Relaxed structures from a DFT study of an O vacancy in a stack of amorphous Al2O3 between Mo(110) electrodes with 6.2 more O per nm²

They can include metastable forms and reference structures, such as a clean host or a free molecule. Learned potentials proposed many of the starting structures, and made any amorphous part.

A periodic cell (Al66Mo80O112), relaxed in HSE06:
258
Lattice="10.3305 0 0 -0.961 10.8722 0 -0.2995 -0.2662 28.168" pbc="T T T"
Mo 1.639 2.428 0.031
Mo 9.423 2.913 0.047
Mo 4.15 4.473 0.011
Mo 8.819 5.818 0.037
Mo 0.988 7.763 0.025
Mo 4.27 1.663 0.123
Mo 6.539 3.803 0.064
Mo 1.074 5.266 0.134
Mo 3.462 9.872 0.106
Mo 0.852 10.591 0.147
Mo 6.911 1.121 0.152
Mo 3.607 7.207 0.22
Mo 2.967 0.681 2.208
Mo 7.962 1.977 2.231
Mo 2.708 3.4 2.176
Mo 0.023 4.038 2.249
Mo 7.717 4.754 2.206
Mo 2.455 6.104 2.233
Mo -0.198 6.847 2.247
Mo 7.483 7.491 2.191
Mo 4.862 8.13 2.212
Mo -0.424 9.538 2.152
Mo 7.287 10.138 2.159
Mo 0.316 1.361 2.271
Mo 5.338 2.692 2.274
Mo 5.09 5.409 2.272
Mo 2.171 8.831 2.304
Mo 4.631 10.786 2.257
Mo 9.433 0.331 4.42
Mo 1.514 2.361 4.447
Mo 3.912 4.417 4.443
Mo 6.312 6.45 4.42
Mo 1.023 7.81 4.413
Mo 8.684 8.5 4.438
Mo 6.836 1.004 4.468
Mo 4.153 1.675 4.463
Mo 9.197 3.07 4.459
Mo 6.562 3.708 4.46
Mo 1.265 5.102 4.46
Mo 8.936 5.777 4.462
Mo 3.665 7.137 4.473
Mo 6.067 9.173 4.461
Mo 3.443 9.837 4.451
Mo 0.762 10.508 4.467
Mo 5.369 2.678 6.646
Mo 2.707 3.369 6.648
Mo 7.727 4.732 6.645
Mo 5.09 5.412 6.64
Mo 7.502 7.5 6.63
Mo -0.403 9.51 6.586
Mo 2.98 0.63 6.701
Mo 0.294 1.327 6.692
Mo 8.007 1.968 6.699
Mo 0.057 4.037 6.666
Mo 2.463 6.064 6.658
Mo -0.198 6.756 6.677
Mo 4.891 8.097 6.706
Mo 2.237 8.784 6.714
Mo 7.289 10.174 6.723
Mo 4.669 10.793 6.757
Mo 8.885 5.761 8.717
Mo 4.159 1.603 8.806
Mo 6.594 3.603 8.818
Mo 6.217 6.244 8.793
Mo 1.008 7.857 8.773
Mo 8.795 8.486 8.816
Mo 9.547 0.187 8.886
Mo 6.722 0.907 8.895
Mo 1.584 2.319 8.867
Mo 9.283 3.216 8.871
Mo 3.955 4.245 8.864
Mo 1.358 5.043 8.858
Mo 3.547 9.676 8.927
Mo 0.815 10.46 8.864
Mo 3.627 7.107 9.044
Mo 6.087 8.98 8.999
O -0.266 4.857 10.093
O 7.309 7.645 10.075
O 4.98 0.371 10.231
O 2.582 1.06 10.164
O 0.001 2.02 10.229
O 4.66 5.708 10.211
O 1.734 6.601 10.222
O 2.33 3.763 10.258
O 6.856 10.626 10.307
O 4.512 8.498 10.5
O 6.298 4.018 10.982
Al 7.719 3.019 11.116
Al 0.135 6.575 11.277
Al 3.642 0.331 11.52
Al 2.855 3.244 11.843
Al 7.486 7.324 11.796
Al 5.256 5.124 11.91
Al 0.009 2.152 11.994
O 8.777 6.193 11.973
Al 8.022 0.133 12.051
O 7.052 1.651 12.076
O 4.066 2.01 12.136
O 0.343 8.204 12.124
O 9.069 3.366 12.245
O 9.776 0.506 12.331
O 5.843 6.814 12.305
Al 4.519 8.134 12.361
O 7.961 8.952 12.364
Al -0.511 9.794 12.446
O 1.206 10.481 12.352
O 3.525 4.729 12.521
O 3.631 9.924 12.623
O 0.712 5.527 12.667
O 2.951 7.354 12.707
Al 1.906 8.851 12.807
Al 5.639 2.318 12.915
O 1.499 2.702 12.914
Al 9.363 4.888 13.184
Al 2.329 5.802 13.265
O 5.822 4.006 13.377
O 6.483 10.514 13.711
Al 7.722 9.312 14.108
Al 4.681 10.371 14.118
O 4.958 8.53 14.165
O 5.399 1.333 14.32
O 8.052 5.408 14.339
O -0.873 9.641 14.3
O 1.706 8.702 14.547
Al 1.353 3.368 14.599
O -0.267 3.891 14.589
Al 6.632 4.381 14.868
O 2.028 5.034 14.944
O 7.362 7.927 15.078
O -0.204 6.994 15.44
O 7.814 3.125 15.463
Al 0.135 8.772 15.481
Al 8.39 6.574 15.569
O 5.829 5.824 15.713
Al 5.582 7.686 15.656
O 3.752 10.442 15.679
Al 2.822 9.01 15.881
Al 4.915 1.421 16.059
O 1.081 2.423 16.117
Al 9.481 3.228 16.181
O 5.414 3.288 16.248
Al 0.815 5.729 16.194
O 3.881 7.702 16.381
O 1.36 9.31 16.807
Al 7.074 2.694 16.993
O 6.345 9.098 17.042
O 9.211 9.15 17.012
O 6.315 1.086 17.113
O -0.434 4.753 17.054
Al 5.539 4.951 17.288
O 8.111 6.645 17.303
O 3.541 1.391 17.402
O 1.733 6.484 17.484
Al 1.803 1.791 17.612
O 8.786 2.202 17.566
Al 7.796 8.333 17.68
Al 3.6 6.748 17.844
O 7.098 4.27 17.851
O 3.833 4.878 17.955
Al 0.207 9.637 18.017
Al 5.764 10.473 17.971
O 5.437 6.652 18.156
Al 8.694 5.288 18.505
O 1.199 0.407 18.567
O 4.234 9.945 18.64
Al 4.194 0.521 18.846
O 1.709 3.027 18.912
Al 1.156 6.914 19.122
O 7.615 0.361 19.331
Al 8.519 1.989 19.323
Al 2.966 4.217 19.3
O 2.968 7.64 19.314
O -0.509 6.462 19.461
O 7.582 8.225 19.481
O 0.336 8.661 19.465
O 9.312 3.832 19.673
Al 6.289 6.884 19.665
O 7.498 5.69 19.926
O 2.201 10.393 19.885
O 5.15 1.401 19.957
O 2.049 5.544 20.064
Al 0.472 3.067 20.195
Al 3.407 9.148 20.21
O -0.336 1.457 20.325
O 7.197 2.788 20.274
Al 9.171 7.953 20.411
Al 1.514 -0.167 20.457
O 3.812 3.537 20.677
Al 6.511 0.429 20.816
O 4.938 6.669 20.782
Al 5.482 2.839 21.041
Al 7.758 4.332 20.962
Al 3.172 6.582 21.019
O 4.769 9.695 21.207
O -0.867 9.817 21.275
O 2.612 8.13 21.716
O 1.996 0.77 21.826
O 1.124 3.546 21.801
Al 9.52 0.501 21.852
O 6.126 4.42 21.865
O 6.934 10.594 21.956
O 6.074 1.576 22.201
O 9.064 7.548 22.197
Al 2.908 3.801 22.252
O 8.902 4.725 22.288
O 3.46 5.493 22.43
O 8.934 2.128 22.462
Al 5.324 5.935 22.466
Al 5.883 9.237 22.521
O 6.245 7.521 22.715
Al -0.339 3.474 22.848
Al 2.97 0.871 23.239
O 3.656 2.554 23.233
Al -1.001 9.16 23.171
Al 7.398 1.95 23.259
Al 8.927 6.148 23.309
Al 2.201 8.535 23.389
O -0.096 0.125 23.477
O 2.822 10.169 23.706
O 0.499 8.547 23.898
O 5.352 9.26 24.22
O 7.114 3.317 24.327
O 0.026 5.773 24.309
O 7.907 9.002 24.344
O 0.147 3.016 24.431
O 5.144 5.907 24.351
O 7.597 6.139 24.443
O 7.38 0.861 24.632
O 2.51 7.287 24.625
Al 6.598 7.689 24.593
Al 0.462 1.246 24.776
O 2.192 1.305 24.781
O 2.563 4.313 24.862
Al 4.112 10.28 24.999
Al 6.447 4.802 25.089
Al 3.489 5.849 25.096
Al 3.537 2.661 25.185
Al 0.691 7.243 25.249
O 4.838 1.145 25.313
Al 7.477 10.492 25.296
Al 0.828 4.439 25.392
Al 6.295 2.159 25.513
O 5.111 3.575 25.704
O 9.877 0.403 26.002
O 1.211 5.948 26.472
O 6.588 7.729 26.478
O -0.364 8.056 26.497
O 4.136 9.478 26.544
O 7.024 4.975 26.843
O 4.076 5.865 26.799
O 0.349 3.468 26.889
O 7.294 2.31 26.973
O 2.976 2.638 26.984
O 6.752 10.406 26.962
Mo 8.384 7.871 27.906
Mo 5.879 6.354 27.995
Mo 5.675 8.905 28.01
Mo 9.376 0.265 28.095

A periodic cell (Al66Mo80O112), relaxed in HSE06:
258
Lattice="10.3305 0 0 -0.961 10.8722 0 -0.2995 -0.2662 28.168" pbc="T T T"
Mo 1.613 2.451 0.039
Mo 6.501 3.814 0.023
Mo 4.12 4.522 -0.001
Mo 0.966 7.79 0.027
Mo 6.893 1.148 0.145
Mo 4.248 1.68 0.131
Mo 9.396 2.951 0.054
Mo 1.031 5.279 0.132
Mo 8.807 5.838 0.059
Mo 3.444 9.917 0.105
Mo 0.82 10.619 0.138
Mo 3.597 7.234 0.213
Mo -0.448 9.573 2.15
Mo 2.942 0.713 2.218
Mo 7.93 2.017 2.227
Mo 2.679 3.43 2.185
Mo 7.683 4.798 2.205
Mo 2.421 6.136 2.226
Mo -0.227 6.887 2.249
Mo 7.447 7.523 2.195
Mo 4.827 8.166 2.214
Mo 7.26 10.174 2.154
Mo 0.288 1.398 2.267
Mo 5.313 2.729 2.261
Mo -0.01 4.077 2.26
Mo 5.061 5.428 2.255
Mo 2.143 8.87 2.285
Mo 4.608 10.82 2.264
Mo 9.394 0.377 4.414
Mo 1.482 2.406 4.446
Mo 3.885 4.444 4.432
Mo 6.281 6.493 4.414
Mo 0.986 7.858 4.407
Mo 8.654 8.551 4.442
Mo 6.8 1.052 4.467
Mo 4.134 1.715 4.468
Mo 9.16 3.12 4.456
Mo 6.532 3.741 4.46
Mo 1.225 5.158 4.459
Mo 8.906 5.811 4.469
Mo 3.63 7.171 4.452
Mo 6.034 9.217 4.461
Mo 3.416 9.878 4.458
Mo 0.738 10.556 4.456
Mo 0.269 1.415 6.647
Mo 2.672 3.409 6.642
Mo 5.051 5.426 6.615
Mo 2.407 6.122 6.64
Mo 7.466 7.555 6.598
Mo -0.47 9.566 6.599
Mo 2.952 0.671 6.699
Mo 7.961 2.027 6.692
Mo 5.36 2.686 6.676
Mo 0.002 4.103 6.694
Mo 7.686 4.804 6.665
Mo -0.263 6.853 6.706
Mo 4.842 8.138 6.683
Mo 2.185 8.832 6.707
Mo 7.217 10.239 6.714
Mo 4.638 10.804 6.774
Mo 8.782 5.945 8.733
Mo 6.098 6.25 8.748
Mo 9.654 0.476 8.827
Mo 4.17 1.629 8.837
Mo 3.87 4.266 8.813
Mo 1.303 5.129 8.829
Mo 0.946 7.984 8.777
Mo 0.852 10.558 8.842
Mo 1.551 2.366 8.866
Mo 9.174 3.329 8.866
Mo 6.599 3.576 8.908
Mo 6.001 8.805 8.91
Mo 8.697 8.784 8.874
Mo 3.519 9.713 8.94
Mo 3.536 7.122 9.02
Mo 6.805 1.138 9.133
O 7.453 7.408 9.996
O -0.348 4.968 10.075
O 7.187 10.268 10.078
O 4.972 0.356 10.238
O 2.602 1.122 10.167
O -0.109 2.145 10.208
O 2.274 3.854 10.197
O 4.581 5.712 10.162
O 1.68 6.677 10.194
O 4.495 8.498 10.488
O 6.427 4.136 10.948
Al 0.179 6.567 11.341
O 7.251 1.406 11.424
Al 3.683 0.403 11.588
Al 8.14 -0.083 11.841
Al 2.69 3.258 11.786
Al 5.216 5.149 11.762
Al 7.537 7.242 11.77
Al -0.167 2.163 11.982
Al 7.191 3.02 12.064
O 8.872 6.206 12.103
O 0.398 8.229 12.101
O 9.838 0.428 12.213
O 3.949 2.08 12.173
O 5.864 6.769 12.241
O 7.896 8.91 12.302
Al 4.572 8.14 12.35
O 1.277 10.489 12.364
O 8.903 3.33 12.499
O 3.603 4.678 12.506
Al -0.407 9.824 12.474
O 0.83 5.51 12.647
O 3.667 9.923 12.614
O 3.015 7.348 12.681
O 1.316 2.739 12.765
Al 1.979 8.853 12.8
O 5.997 3.737 13.347
Al 9.53 4.864 13.309
Al 2.426 5.809 13.32
O 6.525 10.562 13.586
Al 4.444 2.708 13.793
O 5.059 8.535 14.113
Al 7.704 9.3 14.053
Al 4.74 10.41 14.068
O 5.369 1.321 14.337
O -0.873 9.604 14.263
O 8.142 5.324 14.394
O 1.73 8.694 14.529
Al 1.786 3.263 14.661
O 0.082 4.042 14.74
Al 6.767 4.265 14.898
O 2.222 5.19 14.972
O 7.396 7.909 15.048
O 8.015 3.027 15.443
O -0.188 6.968 15.419
Al 0.152 8.741 15.468
Al 8.413 6.559 15.572
Al 5.621 7.647 15.614
O 5.898 5.778 15.653
O 3.836 10.368 15.675
Al 2.855 8.969 15.867
Al 4.903 1.327 16.095
O 5.559 3.275 16.141
Al 0.833 5.628 16.096
O 1.065 2.347 16.197
Al 9.672 3.174 16.215
O 3.924 7.656 16.336
O 1.398 9.282 16.797
Al 7.201 2.625 16.953
O 6.386 9.08 17.044
O 9.253 9.127 17
O 6.347 1.065 17.119
O -0.395 4.723 17.119
Al 5.6 4.917 17.241
O 8.135 6.629 17.303
O 1.748 6.417 17.448
O 3.579 1.334 17.45
Al 1.831 1.721 17.642
O 8.857 2.146 17.605
Al 7.836 8.319 17.677
O 7.157 4.22 17.801
Al 3.603 6.677 17.786
O 3.889 4.798 17.916
Al 0.253 9.577 18.025
Al 5.789 10.443 17.975
O 5.456 6.599 18.119
Al 8.731 5.24 18.482
O 1.233 0.342 18.607
O 4.26 9.908 18.652
Al 4.212 0.468 18.89
O 1.754 2.961 18.94
Al 1.171 6.833 19.081
O 7.639 0.322 19.348
Al 8.551 1.947 19.34
Al 3.015 4.161 19.27
O 3.003 7.58 19.29
O 0.358 8.566 19.442
O -0.483 6.378 19.488
O 7.618 8.181 19.478
Al 6.314 6.838 19.624
O 9.331 3.784 19.714
O 7.511 5.637 19.895
O 2.218 10.334 19.92
O 5.172 1.361 19.977
O 2.092 5.482 20.037
Al 0.508 3.04 20.202
Al 3.432 9.088 20.205
O -0.291 1.419 20.349
O 7.22 2.748 20.279
Al 9.209 7.88 20.394
Al 1.534 -0.142 20.472
O 3.853 3.505 20.671
Al 6.53 0.396 20.824
O 4.981 6.643 20.772
Al 7.8 4.298 20.946
Al 5.519 2.813 21.035
Al 3.205 6.54 20.982
O 4.785 9.664 21.216
O -0.813 9.803 21.29
O 2.647 8.082 21.707
O 2.044 0.795 21.833
O 1.151 3.533 21.808
Al 9.534 0.481 21.861
O 6.162 4.393 21.862
O 6.959 10.562 21.965
O 6.088 1.551 22.214
Al 2.938 3.777 22.226
O 9.074 7.526 22.196
O 8.916 4.709 22.304
O 3.483 5.468 22.414
O 8.945 2.116 22.47
Al 5.346 5.903 22.458
Al 5.896 9.216 22.525
Al -0.314 3.458 22.841
O 6.24 7.501 22.752
Al -0.974 9.149 23.149
Al 3.005 0.872 23.252
Al 7.404 1.964 23.26
O 3.675 2.568 23.269
Al 8.935 6.135 23.316
Al 2.221 8.515 23.368
O -0.076 0.118 23.484
O 2.841 10.152 23.703
O 0.52 8.54 23.889
O 5.394 9.279 24.238
O 7.076 3.321 24.335
O 0.035 5.777 24.326
O 5.145 5.842 24.346
O 7.941 8.998 24.346
O 0.166 3.013 24.433
O 7.613 6.139 24.466
O 7.411 0.881 24.638
O 2.52 7.28 24.624
Al 6.638 7.703 24.601
Al 0.48 1.241 24.776
O 2.21 1.294 24.795
O 2.572 4.315 24.909
Al 4.122 10.272 24.997
Al 6.457 4.808 25.111
Al 3.5 5.848 25.083
Al 3.535 2.661 25.208
Al 0.696 7.255 25.25
O 4.85 1.143 25.308
Al 7.493 10.494 25.283
Al 0.83 4.446 25.396
Al 6.308 2.147 25.52
O 5.133 3.563 25.829
O 9.891 0.403 26.01
O 1.2 5.972 26.498
O 6.59 7.754 26.487
O -0.38 8.07 26.494
O 4.124 9.47 26.545
O 4.072 5.9 26.793
O 0.328 3.485 26.889
O 7.031 5.01 26.86
O 7.31 2.326 26.974
O 2.951 2.645 26.998
O 6.746 10.428 26.953
Mo 8.383 7.92 27.917
Mo 5.87 6.394 28
Mo 5.666 8.942 28.009
Mo 9.359 0.291 28.09

A periodic cell (Al66Mo80O113), relaxed in HSE06:
259
Lattice="10.3305 0 0 -0.961 10.8722 0 -0.2995 -0.2662 28.168" pbc="T T T"
Mo 1.617 2.44 0.04
Mo 6.515 3.81 0.029
Mo 0.975 7.784 0.032
Mo 6.906 1.137 0.148
Mo 4.256 1.669 0.121
Mo 9.406 2.943 0.057
Mo 1.042 5.278 0.134
Mo 8.818 5.833 0.06
Mo 3.451 9.898 0.1
Mo 0.83 10.607 0.14
Mo 3.606 7.233 0.218
Mo -0.439 9.558 2.149
Mo 2.954 0.696 2.211
Mo 7.941 2.003 2.229
Mo 2.694 3.417 2.178
Mo 7.695 4.788 2.204
Mo 5.069 5.415 2.248
Mo 2.437 6.119 2.224
Mo 7.456 7.512 2.193
Mo 4.84 8.156 2.215
Mo 7.271 10.161 2.158
Mo 0.3 1.385 2.27
Mo 5.321 2.717 2.256
Mo 0.001 4.063 2.261
Mo -0.218 6.873 2.253
Mo 2.151 8.853 2.294
Mo 4.617 10.805 2.261
Mo 9.41 0.356 4.411
Mo 1.498 2.384 4.441
Mo 3.89 4.427 4.426
Mo 6.29 6.477 4.418
Mo 0.998 7.836 4.406
Mo 8.665 8.535 4.448
Mo 6.813 1.037 4.469
Mo 4.144 1.7 4.464
Mo 9.171 3.106 4.452
Mo 6.54 3.728 4.457
Mo 1.237 5.138 4.458
Mo 8.912 5.797 4.469
Mo 3.642 7.151 4.458
Mo 6.047 9.199 4.462
Mo 3.432 9.859 4.462
Mo 0.752 10.537 4.461
Mo 0.283 1.398 6.644
Mo 2.686 3.396 6.638
Mo 5.059 5.42 6.627
Mo 2.425 6.096 6.643
Mo 7.483 7.54 6.614
Mo -0.453 9.54 6.596
Mo 2.967 0.646 6.699
Mo 7.978 1.998 6.684
Mo 5.355 2.676 6.657
Mo 0.027 4.079 6.664
Mo 7.694 4.787 6.674
Mo -0.249 6.823 6.703
Mo 4.861 8.108 6.696
Mo 2.203 8.801 6.717
Mo 7.229 10.22 6.72
Mo 4.649 10.786 6.776
Mo 8.796 5.904 8.732
Mo 9.663 0.438 8.824
Mo 4.187 1.616 8.841
Mo 3.872 4.245 8.849
Mo 1.308 5.103 8.835
Mo 6.066 6.212 8.802
Mo 0.96 7.946 8.779
Mo 0.85 10.525 8.833
Mo 1.566 2.334 8.86
Mo 9.237 3.305 8.878
Mo 6.59 3.548 8.856
Mo 8.698 8.738 8.873
Mo 6.003 8.769 8.927
Mo 3.532 9.672 8.941
Mo 6.785 1.118 9.121
Mo 3.551 7.078 9.059
O 7.472 7.339 9.993
O -0.321 4.927 10.07
O 7.402 10.062 10.06
O 4.973 0.324 10.225
O 2.614 1.073 10.15
O -0.044 2.09 10.224
O 2.261 3.806 10.202
O 4.584 5.655 10.225
O 1.681 6.638 10.206
O 4.486 8.469 10.504
O 6.398 4.108 10.966
O 7.348 1.234 11.234
Al 7.665 2.953 11.233
Al 0.189 6.514 11.371
Al 3.7 0.356 11.591
Al 2.704 3.229 11.791
Al 7.542 7.187 11.777
Al 7.271 10.67 11.802
Al 5.25 5.068 11.933
Al -0.039 2.074 12.018
O 3.98 2.052 12.131
O 8.866 6.128 12.056
O 0.426 8.169 12.118
O 9.906 0.357 12.195
O 5.868 6.773 12.262
O 7.979 8.838 12.315
O 1.295 10.434 12.348
O 8.997 3.256 12.358
Al 4.582 8.118 12.407
O 3.508 4.634 12.529
Al -0.38 9.748 12.499
O 3.686 9.905 12.615
O 0.801 5.457 12.676
O 1.412 2.651 12.838
O 3.028 7.301 12.752
Al 2.002 8.813 12.834
Al 9.487 4.778 13.291
O 5.756 4.046 13.424
Al 2.384 5.752 13.366
O 6.571 10.509 13.509
Al 4.672 2.658 13.651
Al 7.731 9.278 14.056
Al 4.782 10.462 14.065
O 5.066 8.574 14.158
O 5.615 1.373 14.298
O -0.853 9.595 14.278
O 8.135 5.348 14.37
O 1.712 8.674 14.554
Al 1.678 3.166 14.744
O -0.025 3.855 14.654
O 3.352 2.482 14.847
Al 6.702 4.344 14.882
O 2.121 5.07 15.009
O 7.415 7.932 15.087
O 7.915 3.092 15.453
O -0.193 6.966 15.453
Al 0.143 8.738 15.502
Al 8.398 6.548 15.591
O 3.703 10.495 15.565
O 5.92 5.874 15.71
Al 5.623 7.717 15.671
Al 2.835 9.047 15.869
Al 4.688 1.506 15.969
Al 9.573 3.165 16.198
O 5.517 3.388 16.174
Al 0.827 5.663 16.17
O 0.957 2.323 16.256
O 3.902 7.736 16.367
O 1.375 9.312 16.818
Al 7.081 2.668 16.945
O 6.354 9.137 17.019
O 9.233 9.142 17.018
O 6.166 1.133 17.104
O -0.435 4.731 17.079
Al 5.585 4.97 17.261
O 8.12 6.657 17.325
O 3.485 1.383 17.479
O 1.738 6.454 17.482
O 8.752 2.158 17.588
Al 1.756 1.738 17.692
Al 7.797 8.352 17.674
Al 3.598 6.74 17.81
O 7.122 4.257 17.858
Al 5.723 10.523 17.919
O 3.87 4.87 17.955
Al 0.223 9.608 18.042
O 5.442 6.673 18.143
Al 8.691 5.264 18.486
O 4.226 9.932 18.625
O 1.164 0.356 18.66
Al 4.203 0.518 18.848
O 1.698 3.013 18.957
Al 1.159 6.874 19.114
O 7.578 0.352 19.318
Al 8.488 1.972 19.323
Al 2.977 4.2 19.28
O 2.979 7.614 19.313
O -0.503 6.421 19.473
O 7.591 8.226 19.482
O 0.343 8.619 19.487
Al 6.292 6.885 19.649
O 9.286 3.833 19.701
O 7.497 5.696 19.939
O 2.214 10.379 19.904
O 5.14 1.386 19.983
O 2.062 5.52 20.071
Al 0.448 3.072 20.207
Al 3.419 9.134 20.181
O 7.192 2.765 20.311
O 9.952 1.474 20.358
Al 9.172 7.898 20.395
Al 1.531 -0.19 20.481
O 3.818 3.532 20.679
Al 6.497 0.419 20.811
O 4.952 6.664 20.791
Al 5.483 2.829 21.042
Al 7.767 4.325 20.951
Al 3.18 6.577 21.006
O 4.768 9.677 21.203
O -0.859 9.825 21.309
O 2.62 8.119 21.721
O 2.001 0.768 21.849
O 1.114 3.542 21.816
Al 9.502 0.508 21.859
O 6.131 4.408 21.875
O 6.924 10.591 21.963
O 6.038 1.558 22.224
Al 2.904 3.802 22.225
O 9.061 7.542 22.201
O 8.889 4.721 22.314
O 3.455 5.492 22.439
O 8.91 2.127 22.512
Al 5.326 5.919 22.461
Al 5.873 9.23 22.513
O 6.232 7.515 22.75
Al -0.348 3.468 22.852
Al -0.995 9.169 23.148
Al 2.978 0.885 23.25
Al 7.357 1.965 23.266
O 3.637 2.587 23.272
Al 8.921 6.152 23.317
Al 2.203 8.545 23.378
O -0.122 0.137 23.5
O 2.83 10.18 23.716
O 0.501 8.567 23.901
O 5.371 9.28 24.229
O 7.026 3.324 24.348
O 0.019 5.798 24.336
O 0.148 3.037 24.444
O 5.134 5.856 24.353
O 7.927 9.009 24.355
O 7.6 6.151 24.471
O 2.502 7.303 24.634
Al 6.622 7.718 24.596
O 7.36 0.879 24.651
Al 0.456 1.263 24.773
O 2.186 1.306 24.798
O 2.56 4.33 24.928
Al 4.124 10.302 24.99
Al 6.447 4.827 25.118
Al 3.485 5.867 25.075
Al 3.506 2.667 25.208
O 4.82 1.17 25.327
Al 0.683 7.275 25.251
Al 7.488 10.514 25.274
Al 0.815 4.463 25.4
Al 6.284 2.161 25.543
O 5.11 3.585 25.887
O 9.872 0.433 26.016
O 1.186 5.987 26.507
O 6.588 7.753 26.49
O -0.376 8.091 26.51
O 4.137 9.511 26.548
O 4.068 5.916 26.787
O 0.333 3.487 26.897
O 7.044 5.009 26.864
O 7.316 2.322 26.978
O 2.94 2.637 27.001
O 6.757 10.423 26.957
Mo 8.389 7.919 27.923
Mo 5.879 6.394 27.999
Mo 5.672 8.94 28.009
Mo 9.367 0.286 28.089
Mo 3.853 4.249 28.119
